Relaxed structures from a DFT study of the etch step (*O)2SiF2 + HCl(g) + H2O(g) → (*O)SiClF2 + *OH + H2O(g) (HCl breaking the Si-O back bond, with H2O as the proton's relay) on α-quartz SiO2(0001) with 9.7 geminal silanols per nm²

They can include metastable forms, forms that only their symmetry keeps from distorting, and reference structures, such as a clean host or a free molecule. Many lattices were held, and may come from another functional. Learned potentials proposed many of the starting structures, and made any amorphous part.

A slab (1 Cl, 2 F, 29 H, 83 O and 35 Si atoms), relaxed in r2SCAN+rVV10 with the first 56 atoms held:
150
Lattice="12.8783 0 0 -6.4392 11.153 0 0 0 27.5" pbc="T T F"
O 4.898 0.035 6
H 0.004 0.703 6.009
O 0.299 1.628 6
H 8.283 2.296 6.009
O 8.578 3.221 6
H 3.683 3.89 6.009
O 3.978 4.815 6
H -0.916 5.483 6.009
O -0.621 6.408 6
H 7.363 7.076 6.009
O 7.658 8.001 6
H 2.764 8.669 6.009
O 3.058 9.595 6
H -1.836 10.263 6.009
H 6.634 0.006 6.192
H 2.035 1.599 6.192
H 10.314 3.192 6.192
H 5.714 4.786 6.192
H 1.115 6.379 6.192
H -3.484 7.972 6.192
H 4.794 9.565 6.192
O 7.541 0.274 6.441
O 2.942 1.867 6.441
O -1.658 3.46 6.441
O 6.621 5.053 6.441
O 2.022 6.647 6.441
O -2.578 8.24 6.441
O 5.701 9.833 6.441
Si 4.106 0.968 7.098
Si -0.493 2.562 7.098
Si 7.786 4.155 7.098
Si 3.187 5.748 7.098
Si -1.413 7.341 7.098
Si 6.866 8.935 7.098
Si 2.267 10.528 7.098
O 9.677 0.513 7.697
O 5.077 2.107 7.697
O 0.478 3.7 7.697
O 8.757 5.293 7.697
O 4.157 6.887 7.697
O -0.442 8.48 7.697
O -5.042 10.073 7.697
O -0.869 1.538 8.291
O 7.41 3.131 8.291
O 2.81 4.724 8.291
O -1.789 6.317 8.291
O 6.49 7.911 8.291
O 1.891 9.504 8.291
O -2.709 11.097 8.291
Si 10.744 0.739 8.89
Si 6.144 2.333 8.89
Si 1.545 3.926 8.89
Si -3.054 5.519 8.89
Si 5.225 7.113 8.89
Si 0.625 8.706 8.89
Si -3.974 10.299 8.89
O 6.633 0.914 9.474
O 2.062 2.533 9.523
O 10.318 4.095 9.461
O 5.684 5.686 9.484
O 1.09 7.299 9.527
O -3.504 8.88 9.489
O 4.816 10.474 9.458
O 10.019 1.558 10.071
O 5.473 3.157 10.109
O 0.822 4.769 10.068
O 9.149 6.359 10.101
O 4.527 7.939 10.083
O -0.067 9.555 10.089
O -4.631 11.147 10.1
Si 1.758 1.483 10.716
Si 9.971 3.059 10.65
Si 5.4 4.658 10.696
Si 0.781 6.245 10.718
Si -3.78 7.856 10.712
Si 4.479 9.443 10.654
Si -0.093 11.049 10.694
O 8.496 3.327 11.24
O 3.001 9.696 11.239
O 0.27 1.703 11.307
O 4.905 0.168 11.371
O 3.932 4.824 11.352
O -0.66 6.49 11.406
O 7.64 8.087 11.373
O 7.46 0.129 11.842
O -1.819 3.236 11.824
O 6.516 4.92 11.839
O -2.65 8.111 11.843
O 5.569 9.648 11.824
O 2.854 1.68 11.906
O 1.908 6.407 11.87
Si -0.481 2.592 12.429
Si 7.851 4.229 12.419
Si 2.351 10.58 12.428
Si 3.21 5.704 12.501
Si -1.375 7.405 12.544
Si 6.867 8.974 12.489
Si 4.157 0.972 12.553
O 9.851 0.529 12.931
O 0.517 3.774 12.888
O 8.933 5.293 12.952
O 4.244 6.81 13.029
O -5.026 10.141 13.019
O -0.326 8.497 13.104
O 5.149 2.05 13.256
O -0.804 1.69 13.736
O 7.459 3.296 13.674
O 1.984 9.633 13.675
O -2.716 11.118 13.746
O 2.783 4.775 13.776
O -1.859 6.555 13.824
O 6.438 8.071 13.755
Si 10.805 0.79 14.227
Si 1.403 4.051 14.207
Si -3.993 10.288 14.243
Si 6.348 2.327 14.303
Si -3.012 5.51 14.279
Si 5.192 7.194 14.286
Si 0.73 8.818 14.296
F -3.568 8.865 14.743
O -2.103 4.246 14.754
O 7.195 1.101 14.893
H 1.096 1.953 14.904
O 1.794 2.627 14.924
O 5.032 10.638 14.862
O 5.928 5.918 14.967
O 1.432 7.531 14.977
H 6.854 0.188 15.141
H 10.368 3.415 15.082
H 4.582 9.818 15.139
H -0.393 4.82 15.224
O 0.569 5.019 15.216
H 5.456 5.098 15.167
H 0.984 6.675 15.157
H 8.984 1.515 15.265
O 9.943 1.711 15.272
H 8.033 6.254 15.329
H 3.326 7.866 15.309
O 4.284 8.059 15.329
O 0.084 9.851 15.364
F -4.733 11.071 15.395
O 8.935 5.961 15.512
O 5.623 3.151 15.566
H -0.739 9.809 15.918
H 2.819 2.103 16.145
H 6.251 3.353 16.273
H 4.346 2.389 16.371
O 3.56 1.954 16.788
H 3.814 0.838 16.924
Cl -2.186 10.453 17.162

A slab (1 Cl, 2 F, 29 H, 83 O and 35 Si atoms), relaxed in r2SCAN+rVV10 with the first 56 atoms held:
150
Lattice="12.8783 0 0 -6.4392 11.153 0 0 0 27.5" pbc="T T F"
O 4.898 0.035 6
H 0.004 0.703 6.009
O 0.299 1.628 6
H 8.283 2.296 6.009
O 8.578 3.221 6
H 3.683 3.89 6.009
O 3.978 4.815 6
H -0.916 5.483 6.009
O -0.621 6.408 6
H 7.363 7.076 6.009
O 7.658 8.001 6
H 2.764 8.669 6.009
O 3.058 9.595 6
H -1.836 10.263 6.009
H 6.634 0.006 6.192
H 2.035 1.599 6.192
H 10.314 3.192 6.192
H 5.714 4.786 6.192
H 1.115 6.379 6.192
H -3.484 7.972 6.192
H 4.794 9.565 6.192
O 7.541 0.274 6.441
O 2.942 1.867 6.441
O -1.658 3.46 6.441
O 6.621 5.053 6.441
O 2.022 6.647 6.441
O -2.578 8.24 6.441
O 5.701 9.833 6.441
Si 4.106 0.968 7.098
Si -0.493 2.562 7.098
Si 7.786 4.155 7.098
Si 3.187 5.748 7.098
Si -1.413 7.341 7.098
Si 6.866 8.935 7.098
Si 2.267 10.528 7.098
O 9.677 0.513 7.697
O 5.077 2.107 7.697
O 0.478 3.7 7.697
O 8.757 5.293 7.697
O 4.157 6.887 7.697
O -0.442 8.48 7.697
O -5.042 10.073 7.697
O -0.869 1.538 8.291
O 7.41 3.131 8.291
O 2.81 4.724 8.291
O -1.789 6.317 8.291
O 6.49 7.911 8.291
O 1.891 9.504 8.291
O -2.709 11.097 8.291
Si 10.744 0.739 8.89
Si 6.144 2.333 8.89
Si 1.545 3.926 8.89
Si -3.054 5.519 8.89
Si 5.225 7.113 8.89
Si 0.625 8.706 8.89
Si -3.974 10.299 8.89
O 10.335 4.091 9.435
O 6.573 0.905 9.495
O 2.042 2.518 9.507
O 5.673 5.685 9.49
O 1.101 7.298 9.511
O -3.525 8.865 9.46
O 4.802 10.475 9.465
O 10.046 1.567 10.084
O 5.474 3.161 10.11
O 0.866 4.762 10.089
O 9.141 6.335 10.096
O 4.558 7.953 10.099
O -0.07 9.549 10.094
O -4.616 11.143 10.114
Si 1.769 1.483 10.719
Si 10.027 3.075 10.651
Si 5.421 4.66 10.713
Si 0.832 6.247 10.715
Si -3.759 7.838 10.688
Si 4.554 9.454 10.693
Si -0.082 11.032 10.721
O 8.563 3.346 11.265
O 0.321 1.698 11.393
O 3.972 4.824 11.412
O -0.613 6.432 11.4
O 7.674 8.02 11.382
O 3.112 9.689 11.379
O 4.951 0.106 11.521
O -2.562 8.103 11.729
O 7.529 0.146 11.792
O -1.731 3.292 11.787
O 6.561 4.917 11.831
O 1.98 6.461 11.837
O 5.719 9.699 11.781
O 2.916 1.712 11.86
Si 7.916 4.273 12.418
Si 4.24 1.125 12.54
Si -0.438 2.636 12.475
Si 3.262 5.767 12.521
Si -1.316 7.418 12.479
Si 6.976 8.976 12.489
Si 2.401 10.65 12.466
O 0.592 3.788 12.945
O 8.971 5.376 12.92
O 9.85 0.643 12.962
O 4.329 6.85 13.035
O -0.194 8.486 12.952
O -4.784 10.006 13.009
O 5.249 2.224 13.138
O 7.56 3.367 13.709
O -0.854 1.817 13.797
O 2.775 4.926 13.829
O -1.805 6.637 13.799
O 6.462 8.173 13.784
O 1.951 9.811 13.771
O 3.747 0.377 13.979
Si 0.706 8.897 14.236
F -2.842 9.172 14.224
Si 10.778 0.9 14.281
Si 6.349 2.518 14.319
Si 1.389 4.227 14.276
Si -3.024 5.673 14.264
Si 5.245 7.259 14.315
Si -3.978 10.363 14.376
F 1.453 0.497 14.694
O -2.17 4.405 14.83
H 3.839 0.982 14.869
O 4.986 10.736 14.91
O 7.007 1.201 14.97
H 1.328 2.092 14.984
O 6.044 6.048 15.022
O 1.43 7.691 15.026
H 6.599 0.312 15.09
H 10.296 3.573 15.14
H -1.202 9.597 15.102
H 4.551 9.896 15.144
O 1.764 2.94 15.207
H -0.46 5.029 15.182
O 0.494 5.262 15.153
H 0.977 6.826 15.176
O -0.26 9.824 15.193
O 9.904 1.812 15.325
H 5.696 5.172 15.28
H 7.953 6.314 15.279
H 3.334 7.931 15.282
O 4.292 8.116 15.326
H 8.956 1.596 15.364
O 8.919 6.327 15.394
O 5.656 3.464 15.458
H 2.996 2.249 15.913
O 3.768 1.633 16.114
H 5.096 2.985 16.085
Cl -4.114 9.873 16.422
H 3.429 0.955 16.725

A slab (1 Cl, 2 F, 29 H, 83 O and 35 Si atoms), relaxed in r2SCAN+rVV10 with the first 56 atoms held:
150
Lattice="12.8783 0 0 -6.4392 11.153 0 0 0 27.5" pbc="T T F"
O 4.898 0.035 6
H 0.004 0.703 6.009
O 0.299 1.628 6
H 8.283 2.296 6.009
O 8.578 3.221 6
H 3.683 3.89 6.009
O 3.978 4.815 6
H -0.916 5.483 6.009
O -0.621 6.408 6
H 7.363 7.076 6.009
O 7.658 8.001 6
H 2.764 8.669 6.009
O 3.058 9.595 6
H -1.836 10.263 6.009
H 6.634 0.006 6.192
H 2.035 1.599 6.192
H 10.314 3.192 6.192
H 5.714 4.786 6.192
H 1.115 6.379 6.192
H -3.484 7.972 6.192
H 4.794 9.565 6.192
O 7.541 0.274 6.441
O 2.942 1.867 6.441
O -1.658 3.46 6.441
O 6.621 5.053 6.441
O 2.022 6.647 6.441
O -2.578 8.24 6.441
O 5.701 9.833 6.441
Si 4.106 0.968 7.098
Si -0.493 2.562 7.098
Si 7.786 4.155 7.098
Si 3.187 5.748 7.098
Si -1.413 7.341 7.098
Si 6.866 8.935 7.098
Si 2.267 10.528 7.098
O 9.677 0.513 7.697
O 5.077 2.107 7.697
O 0.478 3.7 7.697
O 8.757 5.293 7.697
O 4.157 6.887 7.697
O -0.442 8.48 7.697
O -5.042 10.073 7.697
O -0.869 1.538 8.291
O 7.41 3.131 8.291
O 2.81 4.724 8.291
O -1.789 6.317 8.291
O 6.49 7.911 8.291
O 1.891 9.504 8.291
O -2.709 11.097 8.291
Si 10.744 0.739 8.89
Si 6.144 2.333 8.89
Si 1.545 3.926 8.89
Si -3.054 5.519 8.89
Si 5.225 7.113 8.89
Si 0.625 8.706 8.89
Si -3.974 10.299 8.89
O -3.487 8.873 9.448
O 6.63 0.911 9.465
O 2.051 2.525 9.516
O 10.323 4.101 9.466
O 5.658 5.68 9.485
O 1.083 7.297 9.535
O 4.819 10.493 9.505
O 9.998 1.562 10.056
O 5.466 3.154 10.102
O 0.812 4.754 10.063
O 9.143 6.372 10.092
O 4.578 7.957 10.108
O -0.072 9.552 10.082
O -4.615 11.138 10.12
Si 9.959 3.057 10.643
Si 1.779 1.484 10.725
Si 5.379 4.648 10.699
Si 0.763 6.227 10.709
Si -3.746 7.876 10.69
Si 4.535 9.453 10.709
Si -0.092 11.046 10.685
O 8.484 3.344 11.225
O 0.298 1.694 11.346
O 3.904 4.792 11.346
O 3.064 9.662 11.338
O 4.914 0.155 11.38
O -0.692 6.433 11.382
O 7.71 8.174 11.388
O 7.491 0.121 11.803
O -1.833 3.204 11.821
O 6.502 4.934 11.832
O -2.6 8.144 11.792
O 2.889 1.701 11.892
O 1.871 6.368 11.878
O 5.652 9.679 11.866
Si -0.492 2.584 12.44
Si 7.867 4.282 12.389
Si 2.363 10.604 12.449
Si 4.252 1.089 12.522
Si 3.157 5.634 12.507
Si -1.355 7.408 12.495
Si 6.872 8.887 12.564
O 8.959 5.374 12.85
O 9.849 0.572 12.937
O 0.458 3.793 12.915
O 5.285 2.247 13.012
O -0.234 8.465 12.98
O 4.16 6.723 13.088
O -5.077 9.858 13.494
O 6.368 7.816 13.633
O 7.546 3.415 13.71
O 3.949 0.187 13.841
O -0.819 1.709 13.768
O 2.724 4.718 13.783
O -1.87 6.65 13.823
O 1.947 9.741 13.75
Si 10.774 0.83 14.25
Si 6.336 2.493 14.24
Si 1.314 4.098 14.244
Si -3.072 5.631 14.224
Si 5.119 7.09 14.334
Si 0.681 8.873 14.252
H 3.849 0.681 14.677
O 7.082 1.181 14.821
O -2.212 4.361 14.773
O 4.99 10.675 14.9
H 6.664 0.313 15.021
H 0.988 2.02 14.996
Si -4.669 9.807 15.047
H -1.188 9.831 15.001
O 1.643 2.729 15.073
H 10.255 3.522 15.067
O 1.38 7.661 15.056
H 4.554 9.824 15.117
H -0.466 4.975 15.195
O 0.498 5.157 15.178
O 5.833 5.911 15.157
H 0.95 6.785 15.19
H 3.279 7.942 15.249
F -3.198 9.251 15.229
O -0.242 9.836 15.211
H 8.944 1.579 15.263
O 9.903 1.759 15.279
H 5.559 4.977 15.302
H 7.873 6.15 15.279
O 8.836 6.256 15.345
O 4.243 8.1 15.28
O 5.606 3.345 15.42
F 1.736 0.143 15.582
H 4.949 2.836 15.948
H 2.934 2.102 15.976
O 3.789 1.708 16.275
Cl 7.127 8.803 16.413
H 3.605 1.225 17.086

A slab (1 Cl, 2 F, 29 H, 83 O and 35 Si atoms), relaxed in r2SCAN+rVV10 with the first 56 atoms held:
150
Lattice="12.8783 0 0 -6.4392 11.153 0 0 0 27.5" pbc="T T F"
O 4.898 0.035 6
H 0.004 0.703 6.009
O 0.299 1.628 6
H 8.283 2.296 6.009
O 8.578 3.221 6
H 3.683 3.89 6.009
O 3.978 4.815 6
H -0.916 5.483 6.009
O -0.621 6.408 6
H 7.363 7.076 6.009
O 7.658 8.001 6
H 2.764 8.669 6.009
O 3.058 9.595 6
H -1.836 10.263 6.009
H 6.634 0.006 6.192
H 2.035 1.599 6.192
H 10.314 3.192 6.192
H 5.714 4.786 6.192
H 1.115 6.379 6.192
H -3.484 7.972 6.192
H 4.794 9.565 6.192
O 7.541 0.274 6.441
O 2.942 1.867 6.441
O -1.658 3.46 6.441
O 6.621 5.053 6.441
O 2.022 6.647 6.441
O -2.578 8.24 6.441
O 5.701 9.833 6.441
Si 4.106 0.968 7.098
Si -0.493 2.562 7.098
Si 7.786 4.155 7.098
Si 3.187 5.748 7.098
Si -1.413 7.341 7.098
Si 6.866 8.935 7.098
Si 2.267 10.528 7.098
O 9.677 0.513 7.697
O 5.077 2.107 7.697
O 0.478 3.7 7.697
O 8.757 5.293 7.697
O 4.157 6.887 7.697
O -0.442 8.48 7.697
O -5.042 10.073 7.697
O -0.869 1.538 8.291
O 7.41 3.131 8.291
O 2.81 4.724 8.291
O -1.789 6.317 8.291
O 6.49 7.911 8.291
O 1.891 9.504 8.291
O -2.709 11.097 8.291
Si 10.744 0.739 8.89
Si 6.144 2.333 8.89
Si 1.545 3.926 8.89
Si -3.054 5.519 8.89
Si 5.225 7.113 8.89
Si 0.625 8.706 8.89
Si -3.974 10.299 8.89
O 6.635 0.909 9.462
O 2.033 2.515 9.501
O 10.294 4.102 9.496
O 5.699 5.691 9.482
O 1.08 7.286 9.499
O -3.493 8.886 9.493
O 4.805 10.471 9.461
O 10.057 1.565 10.09
O 5.465 3.155 10.1
O 0.851 4.765 10.091
O 9.151 6.37 10.099
O 4.534 7.943 10.089
O -0.062 9.538 10.091
O -4.657 11.135 10.094
Si 1.73 1.475 10.701
Si 10.007 3.057 10.698
Si 5.415 4.656 10.69
Si 0.811 6.254 10.715
Si -3.759 7.863 10.716
Si 4.485 9.446 10.667
Si -0.106 11.038 10.672
O 4.86 0.113 11.294
O 0.267 1.692 11.343
O 8.534 3.254 11.332
O 3.953 4.849 11.343
O 3.013 9.694 11.277
O -0.621 6.473 11.435
O 7.676 8.113 11.406
O 7.434 0.118 11.83
O -1.751 3.278 11.841
O 6.547 4.889 11.822
O 1.968 6.483 11.823
O -2.618 8.11 11.839
O 5.593 9.663 11.823
O 2.846 1.679 11.863
Si 2.33 10.598 12.432
Si 4.172 0.987 12.459
Si -0.446 2.588 12.49
Si 7.844 4.181 12.462
Si 3.259 5.778 12.473
Si -1.345 7.409 12.548
Si 6.889 9.005 12.504
O 9.808 0.568 12.93
O 5.219 2.062 13.032
O 0.612 3.695 13.001
O 8.934 5.26 12.96
O 4.345 6.851 12.982
O -5.007 10.181 13.046
O -0.295 8.498 13.102
O 3.768 0.035 13.717
O 1.955 9.697 13.713
O -0.855 1.696 13.772
O 7.404 3.335 13.767
O 2.818 4.911 13.765
O -1.867 6.576 13.832
O 6.477 8.133 13.795
Si 10.741 0.818 14.243
Si -3.965 10.41 14.232
Si 6.177 2.423 14.293
Si 1.546 4.054 14.274
Si -3.022 5.536 14.267
Si 5.253 7.195 14.282
Si 0.744 8.815 14.316
O -2.172 4.296 14.863
O 6.049 5.935 14.932
O 1.505 7.518 14.923
F -3.515 9.051 14.9
O 4.939 10.655 14.894
O 6.94 1.189 14.998
O 2.292 2.776 14.962
H 10.295 3.442 15.126
H 4.49 9.826 15.135
H 6.578 0.31 15.25
H 5.633 5.078 15.165
H 7.863 6.073 15.191
H 8.91 1.569 15.295
O 9.868 1.751 15.272
H 4.316 3.158 15.302
O 5.273 3.332 15.315
H -0.297 4.775 15.322
O 0.666 4.929 15.326
H 1.04 6.725 15.257
H 3.352 7.793 15.295
O 4.309 7.998 15.338
F 1.8 0.064 15.416
H 1.783 2.081 15.394
O 8.824 6.136 15.395
O -0.004 9.734 15.434
H -0.375 9.216 16.189
H -3.819 7.035 16.64
H -3.876 8.525 17.154
O -3.611 7.637 17.429
Cl -0.856 7.588 17.394
H -2.41 7.64 17.459

A slab (1 Cl, 2 F, 29 H, 83 O and 35 Si atoms), relaxed in r2SCAN+rVV10 with the first 56 atoms held:
150
Lattice="12.8783 0 0 -6.4392 11.153 0 0 0 27.5" pbc="T T F"
O 4.898 0.035 6
H 0.004 0.703 6.009
O 0.299 1.628 6
H 8.283 2.296 6.009
O 8.578 3.221 6
H 3.683 3.89 6.009
O 3.978 4.815 6
H -0.916 5.483 6.009
O -0.621 6.408 6
H 7.363 7.076 6.009
O 7.658 8.001 6
H 2.764 8.669 6.009
O 3.058 9.595 6
H -1.836 10.263 6.009
H 6.634 0.006 6.192
H 2.035 1.599 6.192
H 10.314 3.192 6.192
H 5.714 4.786 6.192
H 1.115 6.379 6.192
H -3.484 7.972 6.192
H 4.794 9.565 6.192
O 7.541 0.274 6.441
O 2.942 1.867 6.441
O -1.658 3.46 6.441
O 6.621 5.053 6.441
O 2.022 6.647 6.441
O -2.578 8.24 6.441
O 5.701 9.833 6.441
Si 4.106 0.968 7.098
Si -0.493 2.562 7.098
Si 7.786 4.155 7.098
Si 3.187 5.748 7.098
Si -1.413 7.341 7.098
Si 6.866 8.935 7.098
Si 2.267 10.528 7.098
O 9.677 0.513 7.697
O 5.077 2.107 7.697
O 0.478 3.7 7.697
O 8.757 5.293 7.697
O 4.157 6.887 7.697
O -0.442 8.48 7.697
O -5.042 10.073 7.697
O -0.869 1.538 8.291
O 7.41 3.131 8.291
O 2.81 4.724 8.291
O -1.789 6.317 8.291
O 6.49 7.911 8.291
O 1.891 9.504 8.291
O -2.709 11.097 8.291
Si 10.744 0.739 8.89
Si 6.144 2.333 8.89
Si 1.545 3.926 8.89
Si -3.054 5.519 8.89
Si 5.225 7.113 8.89
Si 0.625 8.706 8.89
Si -3.974 10.299 8.89
O 6.636 0.909 9.461
O 2.032 2.515 9.501
O 10.294 4.102 9.496
O 5.699 5.691 9.482
O 1.08 7.286 9.5
O -3.494 8.886 9.492
O 4.805 10.471 9.461
O 10.057 1.565 10.091
O 5.464 3.155 10.1
O 0.851 4.765 10.091
O 9.15 6.37 10.098
O 4.534 7.943 10.088
O -0.062 9.538 10.09
O -4.657 11.135 10.094
Si 1.73 1.475 10.701
Si 10.007 3.057 10.698
Si 5.415 4.655 10.69
Si 0.811 6.254 10.716
Si -3.759 7.863 10.715
Si 4.485 9.446 10.668
Si -0.106 11.038 10.671
O 4.859 0.115 11.291
O 0.266 1.692 11.343
O 8.534 3.254 11.332
O 3.952 4.849 11.342
O 3.013 9.695 11.277
O -0.622 6.473 11.435
O 7.676 8.114 11.407
O 7.433 0.118 11.83
O -1.75 3.279 11.841
O 6.546 4.888 11.823
O 1.967 6.482 11.823
O -2.618 8.111 11.838
O 5.593 9.663 11.823
O 2.846 1.68 11.863
Si 2.329 10.599 12.432
Si 4.173 0.988 12.457
Si -0.446 2.588 12.491
Si 7.844 4.181 12.463
Si 3.259 5.777 12.473
Si -1.345 7.409 12.547
Si 6.889 9.005 12.505
O 9.807 0.57 12.931
O 5.221 2.062 13.03
O 0.614 3.693 13.001
O 8.934 5.262 12.959
O 4.346 6.851 12.98
O -5.006 10.181 13.048
O -0.294 8.499 13.101
O 3.77 0.034 13.715
O 1.955 9.697 13.712
O -0.856 1.697 13.773
O 7.405 3.335 13.767
O 2.819 4.91 13.765
O -1.868 6.578 13.832
O 6.477 8.134 13.795
Si 10.74 0.819 14.244
Si -3.962 10.41 14.231
Si 6.177 2.423 14.292
Si 1.549 4.052 14.274
Si -3.023 5.538 14.268
Si 5.253 7.195 14.282
Si 0.745 8.813 14.315
O -2.173 4.297 14.862
O 6.049 5.935 14.932
O 1.508 7.515 14.917
F -3.511 9.05 14.898
O 4.939 10.654 14.892
O 6.939 1.189 14.999
O 2.296 2.774 14.961
H 10.293 3.445 15.127
H 4.489 9.826 15.135
H 5.632 5.077 15.164
H 7.861 6.071 15.189
H 6.576 0.311 15.251
H 8.91 1.568 15.298
O 9.868 1.749 15.275
H 4.316 3.159 15.3
O 5.273 3.333 15.313
H -0.296 4.773 15.322
O 0.668 4.926 15.326
H 1.042 6.721 15.252
H 3.351 7.791 15.294
O 4.308 7.997 15.338
F 1.806 0.062 15.419
H 1.788 2.081 15.397
O 8.821 6.136 15.394
O -0.003 9.729 15.436
H -0.376 9.206 16.186
H -3.828 7.043 16.641
H -3.866 8.538 17.133
H -2.415 7.634 17.448
Cl -0.864 7.551 17.363
O -3.617 7.651 17.424

A slab (1 Cl, 2 F, 29 H, 83 O and 35 Si atoms), relaxed in r2SCAN+rVV10 with the first 56 atoms held:
150
Lattice="12.8783 0 0 -6.4392 11.153 0 0 0 27.5" pbc="T T F"
O 4.898 0.035 6
H 0.004 0.703 6.009
O 0.299 1.628 6
H 8.283 2.296 6.009
O 8.578 3.221 6
H 3.683 3.89 6.009
O 3.978 4.815 6
H -0.916 5.483 6.009
O -0.621 6.408 6
H 7.363 7.076 6.009
O 7.658 8.001 6
H 2.764 8.669 6.009
O 3.058 9.595 6
H -1.836 10.263 6.009
H 6.634 0.006 6.192
H 2.035 1.599 6.192
H 10.314 3.192 6.192
H 5.714 4.786 6.192
H 1.115 6.379 6.192
H -3.484 7.972 6.192
H 4.794 9.565 6.192
O 7.541 0.274 6.441
O 2.942 1.867 6.441
O -1.658 3.46 6.441
O 6.621 5.053 6.441
O 2.022 6.647 6.441
O -2.578 8.24 6.441
O 5.701 9.833 6.441
Si 4.106 0.968 7.098
Si -0.493 2.562 7.098
Si 7.786 4.155 7.098
Si 3.187 5.748 7.098
Si -1.413 7.341 7.098
Si 6.866 8.935 7.098
Si 2.267 10.528 7.098
O 9.677 0.513 7.697
O 5.077 2.107 7.697
O 0.478 3.7 7.697
O 8.757 5.293 7.697
O 4.157 6.887 7.697
O -0.442 8.48 7.697
O -5.042 10.073 7.697
O -0.869 1.538 8.291
O 7.41 3.131 8.291
O 2.81 4.724 8.291
O -1.789 6.317 8.291
O 6.49 7.911 8.291
O 1.891 9.504 8.291
O -2.709 11.097 8.291
Si 10.744 0.739 8.89
Si 6.144 2.333 8.89
Si 1.545 3.926 8.89
Si -3.054 5.519 8.89
Si 5.225 7.113 8.89
Si 0.625 8.706 8.89
Si -3.974 10.299 8.89
O 6.639 0.909 9.462
O 2.03 2.511 9.49
O 10.299 4.106 9.497
O 5.713 5.698 9.492
O 1.122 7.289 9.475
O -3.507 8.881 9.495
O 4.775 10.472 9.486
O 10.048 1.582 10.085
O 5.486 3.164 10.108
O 0.851 4.761 10.086
O 9.138 6.36 10.098
O 4.522 7.941 10.084
O -0.062 9.533 10.093
O -4.652 11.132 10.095
Si 1.731 1.474 10.692
Si 10.016 3.071 10.709
Si 5.442 4.664 10.705
Si 0.822 6.258 10.682
Si -3.784 7.853 10.712
Si 4.459 9.434 10.684
Si -0.102 11.036 10.672
O 4.862 0.123 11.283
O 0.264 1.67 11.329
O 3.972 4.858 11.347
O -0.632 6.514 11.329
O 2.992 9.652 11.321
O 8.579 3.323 11.401
O 7.649 8.093 11.403
O 7.435 0.111 11.834
O 2.849 1.697 11.846
O -1.722 3.281 11.834
O 6.565 4.91 11.845
O 1.945 6.459 11.827
O -2.646 8.088 11.84
O 5.572 9.651 11.835
Si 4.178 1.012 12.441
Si -0.433 2.569 12.482
Si 7.854 4.227 12.537
Si 3.256 5.78 12.466
Si -1.334 7.403 12.484
Si 6.871 8.99 12.505
Si 2.309 10.575 12.467
O 9.812 0.526 12.955
O 5.22 2.087 13.013
O 0.646 3.66 12.979
O 4.3 6.897 12.966
O -0.307 8.516 13.039
O -5.013 10.176 13.014
O 8.889 5.32 13.124
O 3.768 0.065 13.7
O -0.843 1.673 13.761
O 7.392 3.333 13.797
O 2.831 4.901 13.762
O -1.725 6.488 13.751
O 6.457 8.135 13.813
O 1.897 9.711 13.768
Si -3.89 10.298 14.143
Si 10.757 0.8 14.253
Si 6.161 2.421 14.298
Si 1.568 4.026 14.255
Si -2.905 5.533 14.31
Si 5.208 7.202 14.28
Si 0.669 8.807 14.305
F -3.349 8.873 14.534
O -2.071 4.221 14.783
O 1.398 7.507 14.939
O 4.957 10.655 14.939
O 6.923 1.165 14.971
O 2.295 2.74 14.958
O 5.915 5.933 14.954
H 10.367 3.394 15.086
H 0.971 6.649 15.142
H 4.506 9.808 15.126
H 6.523 0.31 15.232
H -0.309 4.68 15.228
H 5.506 5.08 15.19
H 8.929 1.58 15.29
O 9.888 1.747 15.274
H 4.284 3.086 15.316
O 5.236 3.28 15.339
O 0.649 4.885 15.295
H 3.324 7.849 15.3
O 4.273 8.074 15.305
O -0.128 9.708 15.407
H 1.767 2.104 15.452
F -4.535 10.878 15.472
O 9.206 6.213 15.573
H -0.811 9.302 15.974
H 7.911 7.46 16.133
H -3.06 6.593 16.233
H 7.456 8.952 16.382
O 7.845 8.175 16.808
H -3.814 8.381 17.107
Cl -2.338 8.378 17.442
